Relaxed structures from a DFT study of the gas-phase reaction Si(CH3)3(N(CH3)2) + Si(OCH3)(OSiH3)3 → Si(CH3)3(OCH3) + Si(OSiH3)3(N(CH3)2); second reactant: a molecular model of a methoxy group, surface modeled: silica

They can include metastable forms and fragments. Learned potentials proposed many of the starting structures.

The products' complex (6 C, 27 H, 1 N, 4 O and 5 Si atoms, singlet), relaxed in ωB97X-D3(BJ):
43
pbc="F F F"
C -2.797 0.007 0.707
H -2.743 0.581 1.65
H -2.696 0.715 -0.126
H -3.803 -0.451 0.649
N -1.746 -0.992 0.652
C -1.841 -1.992 1.701
H -1.702 -1.534 2.698
H -2.823 -2.501 1.694
H -1.066 -2.764 1.58
Si 1.076 2.129 1.011
C 0.311 1.45 2.564
H 1.071 0.999 3.221
H -0.424 0.672 2.307
H -0.201 2.247 3.126
C 2.497 3.282 1.398
H 3.277 2.768 1.982
H 2.147 4.146 1.986
H 2.961 3.674 0.479
C -0.193 3.041 -0.011
H 0.233 3.435 -0.948
H -1.031 2.38 -0.274
H -0.59 3.898 0.557
C 2.286 0.948 -1.079
H 2.277 -0.028 -1.59
H 3.335 1.27 -0.962
H 1.766 1.677 -1.725
O 1.652 0.81 0.176
Si -0.863 -1.322 -0.757
O 0.596 -1.935 -0.393
Si 1.701 -2.045 0.817
H 1.287 -1.311 2.032
H 1.79 -3.49 1.17
H 3.033 -1.609 0.34
O -1.545 -2.456 -1.729
Si -1.053 -3.978 -2.108
H -0.81 -4.77 -0.874
H 0.19 -3.947 -2.919
H -2.136 -4.619 -2.894
O -0.787 0.043 -1.638
Si -0.686 0.318 -3.252
H -0.269 1.73 -3.444
H -2.002 0.105 -3.904
H 0.322 -0.581 -3.871
